Relaxed structures: Fr2NaRhF6

In Fr2NaRhF6, one Na atom in 4 was replaced by Ca, Cd or Pb. All runs used one cell of 40 atoms, in which the atoms and the lattice relaxed.

Fr2NaRhF6 (Fm-3m), relaxed in r2SCAN (our DFT code):
{"group": "Fm-3m", "cell": {"a": 8.863}, "sites": [["F", "24e", 0, 0, 0.2736], ["Fr", "8c", 0.25, 0.25, 0.25], ["Na", "4a", 0, 0, 0], ["Rh", "4b", 0, 0, 0.5]]}

Fr2NaRhF6 (Fm-3m), relaxed in PBEsol (our DFT code):
{"group": "Fm-3m", "cell": {"a": 8.826}, "sites": [["F", "24e", 0, 0, 0.2737], ["Fr", "8c", 0.25, 0.25, 0.25], ["Na", "4a", 0, 0, 0], ["Rh", "4b", 0, 0, 0.5]]}

Fr2NaRhF6 (Fm-3m), relaxed in vdW-DF2 (VASP):
{"group": "Fm-3m", "cell": {"a": 9.062}, "sites": [["F", "24e", 0, 0, 0.2714], ["Fr", "8c", 0.25, 0.25, 0.25], ["Na", "4a", 0, 0, 0], ["Rh", "4b", 0, 0, 0.5]]}

Fr2NaRhF6 (Fm-3m), relaxed in r2SCAN+rVV10 (our DFT code):
{"group": "Fm-3m", "cell": {"a": 8.788}, "sites": [["F", "24e", 0, 0, 0.272], ["Fr", "8c", 0.25, 0.25, 0.25], ["Na", "4a", 0, 0, 0], ["Rh", "4b", 0, 0, 0.5]]}

Fr2NaRhF6 (Fm-3m), relaxed in HSE06 (our DFT code):
{"group": "Fm-3m", "cell": {"a": 8.944}, "sites": [["F", "24e", 0, 0, 0.2769], ["Fr", "8c", 0.25, 0.25, 0.25], ["Na", "4a", 0, 0, 0], ["Rh", "4b", 0, 0, 0.5]]}

Ca substituting for Na in Fr2NaRhF6 (Fm-3m), 1 in 4, spin-polarized, relaxed in r2SCAN (our DFT code):
{"group": "Pm-3m", "cell": {"a": 8.864}, "sites": [["Ca", "1a", 0, 0, 0], ["F", "6e", 0, 0, 0.259], ["F", "6f", 0.2737, 0.5, 0.5], ["F", "12h", 0, 0.2287, 0.5], ["Fr", "8g", 0.2524, 0.2524, 0.2524], ["Na", "3c", 0, 0.5, 0.5], ["Rh", "1b", 0.5, 0.5, 0.5], ["Rh", "3d", 0, 0, 0.5]]}

Ca substituting for Na in Fr2NaRhF6 (Fm-3m), 1 in 4, spin-polarized, relaxed in PBEsol (our DFT code):
{"group": "Pm-3m", "cell": {"a": 8.821}, "sites": [["Ca", "1a", 0, 0, 0], ["F", "6e", 0, 0, 0.2594], ["F", "6f", 0.2739, 0.5, 0.5], ["F", "12h", 0, 0.2285, 0.5], ["Fr", "8g", 0.2521, 0.2521, 0.2521], ["Na", "3c", 0, 0.5, 0.5], ["Rh", "1b", 0.5, 0.5, 0.5], ["Rh", "3d", 0, 0, 0.5]]}

Ca substituting for Na in Fr2NaRhF6 (Fm-3m), 1 in 4, spin-polarized, relaxed in vdW-DF2 (VASP):
{"group": "Pm-3m", "cell": {"a": 9.071}, "sites": [["Ca", "1a", 0, 0, 0], ["F", "6e", 0, 0, 0.2572], ["F", "6f", 0.2722, 0.5, 0.5], ["F", "12h", 0, 0.2307, 0.5], ["Fr", "8g", 0.2528, 0.2528, 0.2528], ["Na", "3c", 0, 0.5, 0.5], ["Rh", "1b", 0.5, 0.5, 0.5], ["Rh", "3d", 0, 0, 0.5]]}

Ca substituting for Na in Fr2NaRhF6 (Fm-3m), 1 in 4, spin-polarized, relaxed in r2SCAN+rVV10 (our DFT code):
{"group": "Pm-3m", "cell": {"a": 8.797}, "sites": [["Ca", "1a", 0, 0, 0], ["F", "6e", 0, 0, 0.2589], ["F", "6f", 0.2725, 0.5, 0.5], ["F", "12h", 0, 0.2298, 0.5], ["Fr", "8g", 0.2525, 0.2525, 0.2525], ["Na", "3c", 0, 0.5, 0.5], ["Rh", "1b", 0.5, 0.5, 0.5], ["Rh", "3d", 0, 0, 0.5]]}

Cd substituting for Na in Fr2NaRhF6 (Fm-3m), 1 in 4, spin-polarized, relaxed in r2SCAN (our DFT code):
{"group": "Pm-3m", "cell": {"a": 8.859}, "sites": [["Cd", "1a", 0, 0, 0], ["F", "6e", 0, 0, 0.2602], ["F", "6f", 0.2737, 0.5, 0.5], ["F", "12h", 0, 0.2282, 0.5], ["Fr", "8g", 0.2517, 0.2517, 0.2517], ["Na", "3c", 0, 0.5, 0.5], ["Rh", "1b", 0.5, 0.5, 0.5], ["Rh", "3d", 0, 0, 0.5]]}

Cd substituting for Na in Fr2NaRhF6 (Fm-3m), 1 in 4, spin-polarized, relaxed in PBEsol (our DFT code):
{"group": "Pm-3m", "cell": {"a": 8.826}, "sites": [["Cd", "1a", 0, 0, 0], ["F", "6e", 0, 0, 0.2647], ["F", "6f", 0.2738, 0.5, 0.5], ["F", "12h", 0, 0.2274, 0.5], ["Fr", "8g", 0.2512, 0.2512, 0.2512], ["Na", "3c", 0, 0.5, 0.5], ["Rh", "1b", 0.5, 0.5, 0.5], ["Rh", "3d", 0, 0, 0.5]]}

Cd substituting for Na in Fr2NaRhF6 (Fm-3m), 1 in 4, spin-polarized, relaxed in vdW-DF2 (VASP):
{"group": "Pm-3m", "cell": {"a": 9.081}, "sites": [["Cd", "1a", 0, 0, 0], ["F", "6e", 0, 0, 0.2621], ["F", "6f", 0.2718, 0.5, 0.5], ["F", "12h", 0, 0.2298, 0.5], ["Fr", "8g", 0.2518, 0.2518, 0.2518], ["Na", "3c", 0, 0.5, 0.5], ["Rh", "1b", 0.5, 0.5, 0.5], ["Rh", "3d", 0, 0, 0.5]]}

Cd substituting for Na in Fr2NaRhF6 (Fm-3m), 1 in 4, spin-polarized, relaxed in r2SCAN+rVV10 (our DFT code):
{"group": "Pm-3m", "cell": {"a": 8.786}, "sites": [["Cd", "1a", 0, 0, 0], ["F", "6e", 0, 0, 0.2596], ["F", "6f", 0.2722, 0.5, 0.5], ["F", "12h", 0, 0.2297, 0.5], ["Fr", "8g", 0.2518, 0.2518, 0.2518], ["Na", "3c", 0, 0.5, 0.5], ["Rh", "1b", 0.5, 0.5, 0.5], ["Rh", "3d", 0, 0, 0.5]]}

Pb substituting for Na in Fr2NaRhF6 (Fm-3m), 1 in 4, spin-polarized, relaxed in r2SCAN (our DFT code):
{"group": "Pm-3m", "cell": {"a": 8.96}, "sites": [["F", "6e", 0, 0, 0.2678], ["F", "6f", 0.276, 0.5, 0.5], ["F", "12h", 0, 0.2271, 0.5], ["Fr", "8g", 0.2535, 0.2535, 0.2535], ["Na", "3c", 0, 0.5, 0.5], ["Pb", "1a", 0, 0, 0], ["Rh", "1b", 0.5, 0.5, 0.5], ["Rh", "3d", 0, 0, 0.5]]}

Pb substituting for Na in Fr2NaRhF6 (Fm-3m), 1 in 4, spin-polarized, relaxed in PBEsol (our DFT code):
{"group": "Pm-3m", "cell": {"a": 8.914}, "sites": [["F", "6e", 0, 0, 0.2682], ["F", "6f", 0.276, 0.5, 0.5], ["F", "12h", 0, 0.2268, 0.5], ["Fr", "8g", 0.2532, 0.2532, 0.2532], ["Na", "3c", 0, 0.5, 0.5], ["Pb", "1a", 0, 0, 0], ["Rh", "1b", 0.5, 0.5, 0.5], ["Rh", "3d", 0, 0, 0.5]]}

Pb substituting for Na in Fr2NaRhF6 (Fm-3m), 1 in 4, spin-polarized, relaxed in vdW-DF2 (VASP):
{"group": "Pm-3m", "cell": {"a": 9.167}, "sites": [["F", "6e", 0, 0, 0.2668], ["F", "6f", 0.2739, 0.5, 0.5], ["F", "12h", 0, 0.2296, 0.5], ["Fr", "8g", 0.254, 0.254, 0.254], ["Na", "3c", 0, 0.5, 0.5], ["Pb", "1a", 0, 0, 0], ["Rh", "1b", 0.5, 0.5, 0.5], ["Rh", "3d", 0, 0, 0.5]]}

Pb substituting for Na in Fr2NaRhF6 (Fm-3m), 1 in 4, spin-polarized, relaxed in r2SCAN+rVV10 (our DFT code):
{"group": "Pm-3m", "cell": {"a": 8.89}, "sites": [["F", "6e", 0, 0, 0.2677], ["F", "6f", 0.2746, 0.5, 0.5], ["F", "12h", 0, 0.2286, 0.5], ["Fr", "8g", 0.2529, 0.2529, 0.2529], ["Na", "3c", 0, 0.5, 0.5], ["Pb", "1a", 0, 0, 0], ["Rh", "1b", 0.5, 0.5, 0.5], ["Rh", "3d", 0, 0, 0.5]]}
